Relaxed crystal structures

V(PO4)F (C2/c), relaxed in HSE06:
{"group": "C2/c", "cell": {"a": 7.097, "b": 7.298, "c": 7.169, "beta": 117.77}, "sites": [["V", "4c", 0.25, 0.25, 0], ["P", "4e", 0, 0.1142, 0.25], ["O", "8f", 0.0993, 0.242, 0.148], ["O", "8f", 0.1751, 0.0002, 0.4196], ["F", "4e", 0, 0.6697, 0.25]]}

BPO4 (P3121), relaxed in HSE06:
{"group": "P3_121", "cell": {"a": 4.502, "c": 9.958}, "sites": [["B", "3a", 0.4694, 0, "1/3"], ["P", "3b", 0.4683, 0, "5/6"], ["O", "6c", 0.4083, 0.2656, 0.3875], ["O", "6c", 0.4065, 0.2765, 0.8922]]}

BeAlO(PO4) (Pnma), relaxed in HSE06:
{"group": "Pbnm", "cell": {"a": 7.247, "b": 7.557, "c": 5.52}, "sites": [["Al", "4a", 0, 0, 0], ["Be", "4c", 0.1545, 0.3596, 0.25], ["P", "4c", 0.139, 0.3505, 0.75], ["O", "4c", 0.3426, 0.4181, 0.75], ["O", "4c", 0.3532, 0.4397, 0.25], ["O", "4c", 0.4888, 0.0038, 0.75], ["O", "8d", 0.1211, 0.2382, 0.5159]]}

BeAlO(PO4) (Pnma), relaxed in r2SCAN:
{"group": "Pbnm", "cell": {"a": 7.25, "b": 7.538, "c": 5.528}, "sites": [["Al", "4a", 0, 0, 0], ["Be", "4c", 0.1544, 0.3588, 0.25], ["P", "4c", 0.1396, 0.3501, 0.75], ["O", "4c", 0.3437, 0.417, 0.75], ["O", "4c", 0.3527, 0.4393, 0.25], ["O", "4c", 0.4872, 0.005, 0.75], ["O", "8d", 0.1214, 0.2372, 0.5159]]}

Be3Al2B3P3O18 (P-62c), relaxed in HSE06:
{"group": "P-62c", "cell": {"a": 8.827, "c": 8.659}, "sites": [["Be", "6g", 0.5142, 0, 0], ["Al", "4f", "1/3", "2/3", 0.0205], ["P", "6h", 0.3726, 0.1093, 0.25], ["B", "6h", 0.6148, 0.8865, 0.25], ["O", "6h", 0.3041, 0.2343, 0.25], ["O", "6h", 0.7001, 0.776, 0.25], ["O", "12i", 0.4903, 0.1425, 0.1068], ["O", "12i", 0.5151, 0.8581, 0.1117]]}

MgBe3TiB3P3O18 (P-6c2), relaxed in HSE06:
{"group": "P-6c2", "cell": {"a": 8.974, "c": 8.67}, "sites": [["Be", "6j", 0.4961, 0.5039, 0], ["Mg", "2e", "2/3", "1/3", 0], ["Ti", "2c", "1/3", "2/3", 0], ["P", "6k", 0.3605, 0.099, 0.25], ["B", "6k", 0.62, 0.8929, 0.25], ["O", "6k", 0.3094, 0.2355, 0.25], ["O", "6k", 0.7119, 0.7929, 0.25], ["O", "12l", 0.4718, 0.1264, 0.1067], ["O", "12l", 0.5143, 0.8592, 0.1131]]}

MgBe3SiB3P3O18 (P-6c2), relaxed in HSE06:
{"group": "P-6c2", "cell": {"a": 8.82, "c": 8.589}, "sites": [["Be", "6j", 0.4929, 0.5071, 0], ["Mg", "2e", "2/3", "1/3", 0], ["Si", "2c", "1/3", "2/3", 0], ["P", "6k", 0.3606, 0.1037, 0.25], ["B", "6k", 0.609, 0.88, 0.25], ["O", "6k", 0.3241, 0.2536, 0.25], ["O", "6k", 0.7225, 0.7998, 0.25], ["O", "12l", 0.4703, 0.1241, 0.1054], ["O", "12l", 0.502, 0.8435, 0.1099]]}

MgBe3GeB3P3O18 (P-6c2), relaxed in HSE06:
{"group": "P-6c2", "cell": {"a": 8.919, "c": 8.63}, "sites": [["Be", "6j", 0.4957, 0.5043, 0], ["Mg", "2e", "2/3", "1/3", 0], ["Ge", "2c", "1/3", "2/3", 0], ["P", "6k", 0.361, 0.1019, 0.25], ["B", "6k", 0.6151, 0.8863, 0.25], ["O", "6k", 0.3148, 0.2431, 0.25], ["O", "6k", 0.7155, 0.7944, 0.25], ["O", "12l", 0.4719, 0.1268, 0.1063], ["O", "12l", 0.5107, 0.8546, 0.1107]]}

MgBe3TiB3P3O18 (P31c), relaxed in HSE06:
{"group": "P31c", "cell": {"a": 8.986, "c": 8.712}, "sites": [["Be", "6c", 0.5114, 0.0014, 0], ["Ti", "2b", "1/3", "2/3", 0.0296], ["Mg", "2b", "1/3", "2/3", 0.4826], ["P", "6c", 0.3653, 0.101, 0.2486], ["B", "6c", 0.6269, 0.8975, 0.2593], ["O", "6c", 0.3007, 0.2266, 0.2394], ["O", "6c", 0.7045, 0.7844, 0.2553], ["O", "6c", 0.4791, 0.1272, 0.1095], ["O", "6c", 0.4805, 0.1384, 0.3937], ["O", "6c", 0.5136, 0.8572, 0.118], ["O", "6c", 0.5323, 0.8755, 0.3914]]}

MgBe3TiB3P3O18 (P-6c2), relaxed in HSE06:
{"group": "P-6c2", "cell": {"a": 9.216, "c": 8.554}, "sites": [["B", "6j", 0.4906, 0.5094, 0], ["Mg", "2e", "2/3", "1/3", 0], ["Ti", "2c", "1/3", "2/3", 0], ["P", "6k", 0.3614, 0.086, 0.25], ["Be", "6k", 0.6317, 0.9098, 0.25], ["O", "6k", 0.3342, 0.2315, 0.25], ["O", "6k", 0.7077, 0.7897, 0.25], ["O", "12l", 0.4737, 0.1103, 0.1003], ["O", "12l", 0.511, 0.8692, 0.1001]]}

BPO4 (F-43m), relaxed in HSE06:
{"group": "F-43m", "cell": {"a": 6.816}, "sites": [["B", "4a", 0, 0, 0], ["P", "4c", 0.25, 0.25, 0.25], ["O", "16e", 0.1224, 0.1224, 0.1224]]}
